Relaxed structures from a DFT study of the etch step (*O)3Si(CF3) + HF(g) + H2O(g) → (*O)2SiF(CF3) + *OH + H2O(g) (HF breaking the Si-O back bond, with H2O as the proton's relay) on α-cristobalite SiO2(101) with 4.9 single silanols per nm²

They can include metastable forms, forms that only their symmetry keeps from distorting, and reference structures, such as a clean host or a free molecule. Many lattices were held, and may come from another functional. Learned potentials proposed many of the starting structures, and made any amorphous part.

A slab (1 C, 4 F, 16 H, 63 O and 32 Si atoms), relaxed in r2SCAN+rVV10 with the first 40 atoms held:
116
Lattice="12.8567 0 0 -2.0524 12.6918 0 0 0 25" pbc="T T F"
H 7.08 2.814 6
H 3.353 5.987 6
H -0.375 9.16 6
H 8.755 12.333 6
H 1.73 0.184 6.474
H 10.859 3.357 6.474
H 7.132 6.53 6.474
H 3.405 9.703 6.474
O 5.86 1.102 7.332
O 2.133 4.275 7.332
O 11.262 7.448 7.332
O 7.535 10.621 7.332
Si 6.589 2.542 7.355
Si 2.862 5.715 7.355
Si -0.866 8.888 7.355
Si 8.264 12.061 7.355
Si 2.254 0.295 7.843
O 9.267 0.518 7.774
Si 11.383 3.467 7.843
O 5.539 3.691 7.774
Si 7.656 6.64 7.843
O 1.812 6.864 7.774
Si 3.929 9.813 7.843
O 10.941 10.037 7.774
O 0 2.816 7.898
O 9.129 5.989 7.898
O 5.402 9.162 7.898
O 1.675 12.335 7.898
Si 5.232 0.017 8.345
O 2.383 1.84 8.29
Si 1.505 3.19 8.345
O 11.512 5.013 8.29
Si 10.634 6.363 8.345
O 7.785 8.186 8.29
Si 6.907 9.536 8.345
O 4.058 11.358 8.29
O 7.806 2.577 8.414
O 4.078 5.75 8.414
O 0.351 8.923 8.414
O 9.481 12.096 8.414
Si 9.107 1.721 8.852
O 10.409 2.673 8.869
Si 5.379 4.893 8.85
O 6.679 5.85 8.862
Si 1.649 8.065 8.855
O 2.952 9.024 8.863
Si 10.779 11.236 8.852
O -0.772 12.19 8.864
O 1.521 3.857 9.81
O 10.65 7.04 9.809
O 6.962 10.149 9.826
O 5.271 0.61 9.857
O 5.199 4.296 10.337
O 10.559 10.667 10.344
O 8.904 1.128 10.353
O 1.452 7.497 10.353
H 5.383 11.951 10.66
O 0.043 2.222 11.221
Si 0.826 3.64 11.244
O 9.098 5.481 11.215
Si 9.944 6.861 11.244
Si 4.564 0.49 11.31
Si 6.233 10.019 11.264
O 5.394 8.645 11.368
O 5.235 11.305 11.363
O 1.722 11.777 11.38
O 3.554 1.733 11.546
O -0.197 4.853 11.548
O 8.965 8.104 11.561
Si 9.411 1.465 11.868
Si 5.662 4.58 11.865
Si 1.911 7.713 11.895
Si 11.045 10.907 11.872
O 9.554 3.053 12.099
O 7.128 3.959 12.146
O 3.376 7.094 12.142
O -0.35 10.265 12.084
O 10.855 0.82 12.156
O 5.782 6.16 12.15
O -1.674 12.482 12.204
Si 8.67 4.388 12.338
O 2.014 9.28 12.273
Si 12.418 1.171 12.365
O 1.976 3.674 12.378
O 11.1 6.833 12.377
Si 4.914 7.5 12.422
O 7.383 10.072 12.398
Si 1.184 10.655 12.419
O 5.693 0.625 12.465
Si 3.318 2.839 12.722
Si -0.439 5.955 12.716
Si 8.7 9.193 12.74
O 4.589 3.833 12.818
O 0.838 6.941 12.833
O 9.98 10.18 12.85
O 8.347 0.812 12.891
Si 6.928 0.308 13.432
O -0.176 1.836 13.828
O 8.937 5.01 13.815
O 5.078 8.01 13.944
O 1.377 11.312 13.891
F 4.908 11.53 13.997
O 2.966 2.138 14.141
H 9.854 4.983 14.129
O -0.812 5.208 14.116
O 8.351 8.439 14.136
H 0.733 1.778 14.161
H -0.387 4.364 14.307
H 8.733 7.569 14.298
H 5.963 8.245 14.252
H 3.652 1.653 14.617
H 1.48 10.731 14.648
F 6.619 2.654 14.832
C 6.573 1.318 15.018
F 5.306 1.045 15.495
F 7.417 1.028 16.025

A slab (1 C, 4 F, 16 H, 63 O and 32 Si atoms), relaxed in r2SCAN+rVV10 with the first 40 atoms held:
116
Lattice="12.8567 0 0 -2.0524 12.6918 0 0 0 25" pbc="T T F"
H 7.08 2.814 6
H 3.353 5.987 6
H -0.375 9.16 6
H 8.755 12.333 6
H 1.73 0.184 6.474
H 10.859 3.357 6.474
H 7.132 6.53 6.474
H 3.405 9.703 6.474
O 5.86 1.102 7.332
O 2.133 4.275 7.332
O 11.262 7.448 7.332
O 7.535 10.621 7.332
Si 6.589 2.542 7.355
Si 2.862 5.715 7.355
Si -0.866 8.888 7.355
Si 8.264 12.061 7.355
Si 2.254 0.295 7.843
O 9.267 0.518 7.774
Si 11.383 3.467 7.843
O 5.539 3.691 7.774
Si 7.656 6.64 7.843
O 1.812 6.864 7.774
Si 3.929 9.813 7.843
O 10.941 10.037 7.774
O 0 2.816 7.898
O 9.129 5.989 7.898
O 5.402 9.162 7.898
O 1.675 12.335 7.898
Si 5.232 0.017 8.345
O 2.383 1.84 8.29
Si 1.505 3.19 8.345
O 11.512 5.013 8.29
Si 10.634 6.363 8.345
O 7.785 8.186 8.29
Si 6.907 9.536 8.345
O 4.058 11.358 8.29
O 7.806 2.577 8.414
O 4.078 5.75 8.414
O 0.351 8.923 8.414
O 9.481 12.096 8.414
Si 10.779 11.238 8.848
Si 9.107 1.719 8.852
O 10.408 2.671 8.869
Si 5.378 4.894 8.851
O 6.679 5.85 8.863
Si 1.649 8.065 8.854
O 2.952 9.023 8.864
O -0.771 12.189 8.864
O 1.533 3.857 9.81
O 10.626 7.029 9.816
O 6.982 10.146 9.827
O 5.28 0.606 9.859
O 8.905 1.107 10.347
O 5.186 4.313 10.341
O 10.557 10.665 10.336
O 1.444 7.501 10.352
H 5.421 11.941 10.667
O 0.06 2.208 11.203
Si 0.843 3.625 11.244
Si 4.594 0.462 11.319
O 9.122 5.469 11.277
Si 9.956 6.856 11.276
O 5.385 8.643 11.343
Si 6.26 10 11.261
O 5.268 11.294 11.369
O 1.776 11.735 11.381
O 3.578 1.693 11.573
O -0.179 4.832 11.562
O 8.979 8.098 11.61
Si 9.431 1.435 11.858
Si 5.669 4.563 11.869
Si 1.92 7.694 11.889
Si 11.062 10.904 11.854
O -0.336 10.237 12.043
O 10.881 0.791 12.124
O 9.558 3.02 12.089
O 7.13 3.923 12.109
O 3.393 7.076 12.101
O 5.792 6.14 12.197
O -1.63 12.477 12.185
Si 12.439 1.154 12.345
O 2.029 9.257 12.297
O 1.993 3.638 12.379
Si 8.669 4.349 12.36
O 11.143 6.833 12.373
Si 4.929 7.488 12.393
O 7.384 10.022 12.415
Si 1.187 10.631 12.408
O 5.727 0.58 12.471
Si 3.336 2.811 12.735
Si -0.418 5.937 12.729
O 4.601 3.812 12.823
O 0.872 6.911 12.84
Si 8.739 9.199 12.788
O 10.001 10.21 12.847
O 8.387 0.756 12.89
Si 6.969 0.245 13.422
O -0.172 1.82 13.81
O 8.848 4.887 13.871
O 5.222 7.991 13.911
O 1.34 11.306 13.878
F 4.94 11.452 13.979
O -0.78 5.198 14.131
H 0.734 1.77 14.152
O 2.991 2.123 14.163
H 9.742 5.067 14.191
O 8.607 8.529 14.249
H 4.975 8.889 14.152
H -0.416 4.319 14.289
H 7.803 8.035 14.442
H 3.678 1.631 14.63
H 1.026 10.82 14.644
F 6.632 2.57 14.832
C 6.615 1.235 15.019
F 5.357 0.938 15.505
F 7.475 0.962 16.018

A slab (1 C, 4 F, 16 H, 63 O and 32 Si atoms), relaxed in r2SCAN+rVV10 with the first 40 atoms held:
116
Lattice="12.8567 0 0 -2.0524 12.6918 0 0 0 25" pbc="T T F"
H 7.08 2.814 6
H 3.353 5.987 6
H -0.375 9.16 6
H 8.755 12.333 6
H 1.73 0.184 6.474
H 10.859 3.357 6.474
H 7.132 6.53 6.474
H 3.405 9.703 6.474
O 5.86 1.102 7.332
O 2.133 4.275 7.332
O 11.262 7.448 7.332
O 7.535 10.621 7.332
Si 6.589 2.542 7.355
Si 2.862 5.715 7.355
Si -0.866 8.888 7.355
Si 8.264 12.061 7.355
Si 2.254 0.295 7.843
O 9.267 0.518 7.774
Si 11.383 3.467 7.843
O 5.539 3.691 7.774
Si 7.656 6.64 7.843
O 1.812 6.864 7.774
Si 3.929 9.813 7.843
O 10.941 10.037 7.774
O 0 2.816 7.898
O 9.129 5.989 7.898
O 5.402 9.162 7.898
O 1.675 12.335 7.898
Si 5.232 0.017 8.345
O 2.383 1.84 8.29
Si 1.505 3.19 8.345
O 11.512 5.013 8.29
Si 10.634 6.363 8.345
O 7.785 8.186 8.29
Si 6.907 9.536 8.345
O 4.058 11.358 8.29
O 7.806 2.577 8.414
O 4.078 5.75 8.414
O 0.351 8.923 8.414
O 9.481 12.096 8.414
Si 9.106 1.721 8.849
Si 5.379 4.893 8.849
O 10.409 2.671 8.869
O 6.679 5.849 8.862
Si 1.65 8.065 8.86
O 2.953 9.023 8.863
Si 10.777 11.238 8.851
O -0.771 12.188 8.865
O 1.526 3.84 9.82
O 10.653 7.04 9.808
O 6.959 10.148 9.827
O 5.296 0.602 9.859
O 8.893 1.125 10.347
O 5.195 4.292 10.334
O 10.529 10.688 10.346
O 1.456 7.512 10.365
H 5.375 11.933 10.671
O 0.045 2.186 11.215
O 9.111 5.462 11.202
Si 9.951 6.846 11.243
Si 4.581 0.462 11.304
Si 0.831 3.603 11.253
Si 6.237 10.006 11.267
O 5.407 8.626 11.368
O 5.234 11.289 11.378
O 1.749 11.746 11.366
O 3.554 1.699 11.515
O -0.185 4.815 11.573
O 8.967 8.082 11.569
Si 9.407 1.453 11.858
Si 5.666 4.567 11.861
Si 1.91 7.718 11.913
Si 11.038 10.893 11.869
O -0.351 10.254 12.016
O 10.846 0.787 12.129
O 9.563 3.038 12.099
O 7.135 3.949 12.129
O 3.377 7.098 12.15
O 5.774 6.142 12.163
Si 8.678 4.375 12.328
O 2.003 9.279 12.315
O -1.673 12.463 12.253
Si 12.4 1.148 12.362
O 1.975 3.597 12.399
O 11.11 6.811 12.372
Si 4.918 7.493 12.431
O 7.39 10.059 12.397
Si 1.166 10.649 12.422
O 5.683 0.614 12.485
Si 3.342 2.79 12.705
Si -0.433 5.934 12.725
Si 8.702 9.174 12.745
O 4.598 3.8 12.81
O 0.844 6.916 12.834
O 8.344 0.808 12.884
O 9.988 10.156 12.851
Si 6.93 0.32 13.448
O -0.24 1.843 13.821
O 8.938 5.003 13.804
O 5.094 8.004 13.949
O 1.295 11.221 13.931
F 4.914 11.555 14.038
O 3.075 2.015 14.115
H 9.856 4.985 14.119
O -0.818 5.194 14.126
O 8.349 8.427 14.143
H 0.986 12.115 14.108
H 0.645 1.775 14.202
H -0.426 4.331 14.3
H 8.73 7.558 14.31
H 5.977 8.243 14.255
H 3.819 1.903 14.722
F 6.694 2.713 14.788
C 6.629 1.384 15.014
F 5.373 1.157 15.547
F 7.501 1.106 15.999

A slab (1 C, 4 F, 16 H, 63 O and 32 Si atoms), relaxed in r2SCAN+rVV10 with the first 40 atoms held:
116
Lattice="12.8567 0 0 -2.0524 12.6918 0 0 0 25" pbc="T T F"
H 7.08 2.814 6
H 3.353 5.987 6
H -0.375 9.16 6
H 8.755 12.333 6
H 1.73 0.184 6.474
H 10.859 3.357 6.474
H 7.132 6.53 6.474
H 3.405 9.703 6.474
O 5.86 1.102 7.332
O 2.133 4.275 7.332
O 11.262 7.448 7.332
O 7.535 10.621 7.332
Si 6.589 2.542 7.355
Si 2.862 5.715 7.355
Si -0.866 8.888 7.355
Si 8.264 12.061 7.355
Si 2.254 0.294 7.843
O 9.266 0.518 7.774
Si 11.383 3.467 7.843
O 5.539 3.691 7.774
Si 7.656 6.64 7.843
O 1.812 6.864 7.774
Si 3.929 9.813 7.843
O 10.942 10.037 7.774
O 0 2.816 7.898
O 9.129 5.989 7.898
O 5.402 9.162 7.898
O 1.675 12.335 7.898
Si 5.232 0.017 8.345
O 2.383 1.84 8.29
Si 1.505 3.19 8.345
O 11.512 5.013 8.29
Si 10.634 6.363 8.345
O 7.785 8.186 8.29
Si 6.907 9.536 8.345
O 4.058 11.358 8.29
O 7.806 2.577 8.414
O 4.078 5.75 8.414
O 0.351 8.923 8.414
O 9.48 12.096 8.414
Si 10.778 11.238 8.848
Si 9.107 1.719 8.853
O 10.408 2.676 8.865
Si 5.379 4.892 8.853
O 6.68 5.847 8.865
Si 1.65 8.065 8.852
O 2.954 9.023 8.873
O -0.771 12.189 8.868
O 5.241 0.627 9.849
O 1.526 3.846 9.816
O 10.657 7.025 9.816
O 6.935 10.16 9.828
O 5.187 4.301 10.345
O 1.445 7.49 10.347
O 10.561 10.651 10.335
O 8.936 1.142 10.354
O 0.092 2.168 11.234
O 9.16 5.403 11.217
Si 6.232 9.863 11.248
Si 4.593 0.445 11.312
Si 0.854 3.596 11.256
Si 9.973 6.804 11.257
O 5.575 8.378 11.253
O 1.839 11.681 11.393
O 5.043 10.953 11.471
O 3.504 1.608 11.59
O -0.176 4.796 11.587
O 8.973 8.024 11.592
H 4.203 10.556 11.731
Si 9.454 1.407 11.864
Si 5.69 4.463 11.877
Si 1.947 7.663 11.877
Si 11.069 10.858 11.856
O -0.316 10.204 12.027
O 10.899 0.751 12.136
O 7.174 3.853 12.07
O 3.418 7.033 12.064
O 9.605 2.985 12.176
O -1.625 12.424 12.217
Si 8.7 4.316 12.333
O 5.793 6.006 12.317
O 2.073 9.23 12.284
Si 12.455 1.11 12.369
O 2.019 3.635 12.378
O 11.139 6.794 12.383
Si 4.963 7.385 12.388
O 7.393 10.012 12.366
Si 1.204 10.592 12.412
O 5.729 0.611 12.458
Si 3.318 2.745 12.741
Si -0.404 5.919 12.735
Si 8.714 9.149 12.737
O 4.65 3.656 12.816
O 0.886 6.896 12.83
O 10.009 10.123 12.832
O 8.397 0.705 12.868
Si 6.957 0.34 13.446
O -0.156 1.765 13.837
O 8.893 4.971 13.81
O 5.049 8.072 13.848
O 1.352 11.25 13.888
F 4.86 11.591 14.088
H 0.751 1.713 14.176
O 2.94 2.091 14.177
H 9.787 4.916 14.176
O -0.764 5.21 14.156
H 5.921 8.292 14.199
O 8.361 8.438 14.156
H 8.737 7.569 14.334
H -0.311 4.389 14.379
H 3.629 1.628 14.669
H 1.333 10.677 14.658
F 6.801 2.751 14.804
C 6.671 1.425 14.998
F 5.397 1.233 15.493
F 7.508 1.091 16.002

A slab (1 C, 4 F, 16 H, 63 O and 32 Si atoms), relaxed in r2SCAN+rVV10 with the first 40 atoms held:
116
Lattice="12.8567 0 0 -2.0524 12.6918 0 0 0 25" pbc="T T F"
H 7.08 2.814 6
H 3.353 5.987 6
H -0.375 9.16 6
H 8.755 12.333 6
H 1.73 0.184 6.474
H 10.859 3.357 6.474
H 7.132 6.53 6.474
H 3.405 9.703 6.474
O 5.86 1.102 7.332
O 2.133 4.275 7.332
O 11.262 7.448 7.332
O 7.535 10.621 7.332
Si 6.589 2.542 7.355
Si 2.862 5.715 7.355
Si -0.866 8.888 7.355
Si 8.264 12.061 7.355
Si 2.254 0.295 7.843
O 9.267 0.518 7.774
Si 11.383 3.467 7.843
O 5.539 3.691 7.774
Si 7.656 6.64 7.843
O 1.812 6.864 7.774
Si 3.929 9.813 7.843
O 10.941 10.037 7.774
O 0 2.816 7.898
O 9.129 5.989 7.898
O 5.402 9.162 7.898
O 1.675 12.335 7.898
Si 5.232 0.017 8.345
O 2.383 1.84 8.29
Si 1.505 3.19 8.345
O 11.512 5.013 8.29
Si 10.634 6.363 8.345
O 7.785 8.186 8.29
Si 6.907 9.536 8.345
O 4.058 11.358 8.29
O 7.806 2.577 8.414
O 4.078 5.75 8.414
O 0.351 8.923 8.414
O 9.481 12.096 8.414
O 10.411 2.663 8.844
Si 1.65 8.062 8.845
Si 10.771 11.24 8.845
Si 9.105 1.714 8.858
Si 5.374 4.888 8.853
O 6.678 5.843 8.861
O 2.955 9.019 8.872
O -0.772 12.183 8.866
O 1.613 3.904 9.784
O 10.731 7.055 9.801
O 6.845 10.149 9.849
O 5.261 0.572 9.876
O 5.167 4.28 10.336
O 1.466 7.444 10.33
O 10.476 10.693 10.334
O 8.971 1.16 10.376
O 1.625 11.554 11.094
O 0.381 2.15 11.21
O 9.056 5.664 11.212
O 5.815 8.144 11.205
Si 4.558 0.209 11.287
Si 1.094 3.595 11.268
Si 10.08 6.899 11.263
Si 6.306 9.684 11.294
O 9.244 8.215 11.633
O 3.597 1.414 11.734
O 9.929 3.284 11.673
O 0.007 4.714 11.682
Si 9.684 1.679 11.751
O 7.327 3.81 11.815
Si 5.803 4.318 11.827
Si 2.006 7.655 11.838
O 5.008 10.539 11.796
Si 11.054 10.872 11.829
O 11.078 0.873 11.934
O -0.424 10.024 11.897
O 3.494 7.061 12.02
Si 8.808 4.365 12.141
O 2.044 9.226 12.206
Si 1.076 10.519 12.211
O -1.482 12.415 12.177
Si 12.631 1.117 12.293
O 2.322 3.629 12.312
Si 5.067 7.252 12.335
O 5.781 5.824 12.402
O 11.254 6.684 12.359
O 7.451 9.931 12.396
O 3.616 12.623 12.466
Si 3.506 2.628 12.81
O 4.922 3.395 12.81
Si -0.264 5.878 12.755
Si 8.839 9.222 12.832
O 0.998 6.888 12.853
O 10.015 10.323 12.934
Si 4.534 11.439 13.031
O 8.765 1.567 13.057
H 8.566 0.731 13.484
O 1.158 11.335 13.609
O 8.91 4.745 13.713
O 5.338 8.05 13.73
O 0.049 1.675 13.803
F 5.828 12.005 13.769
H -0.303 2.54 14.044
H 9.788 4.865 14.089
O -0.508 5.122 14.186
O 3.21 2.121 14.311
O 8.688 8.502 14.268
H 1.022 10.885 14.445
H 2.34 1.728 14.453
H 4.77 7.897 14.489
H 7.824 8.122 14.462
F 3.037 9.575 14.682
C 3.887 10.632 14.689
H -0.328 5.61 14.992
F 4.951 10.222 15.421
F 3.288 11.604 15.417
